Relaxed structures from a DFT study of gaseous GaBrI; name: bromoiodogallium

They can include metastable forms and fragments. An ion may have rearranged or come apart. Learned potentials proposed many of the starting structures.

The neutral form of GaBrI (1 Br, 1 Ga and 1 I atoms, doublet), relaxed in ωB97X-D3(BJ):
3
pbc="F F F"
Ga -0.394 0.164 -0.685
Br 1.315 -1.37 -0.827
I -0.922 1.205 1.513

The cation of GaBrI (1 Br, 1 Ga and 1 I atoms, charge +1, singlet), relaxed in ωB97X-D3(BJ):
3
pbc="F F F"
Ga 0.034 -0.037 -0.029
Br 1.275 -1.441 -1.114
I -1.309 1.478 1.143

The anion of GaBrI (1 Br, 1 Ga and 1 I atoms, charge -1, singlet), relaxed in ωB97X-D3(BJ):
3
pbc="F F F"
Ga -0.608 0.133 -0.955
Br 1.396 -1.341 -0.601
I -0.787 1.207 1.556
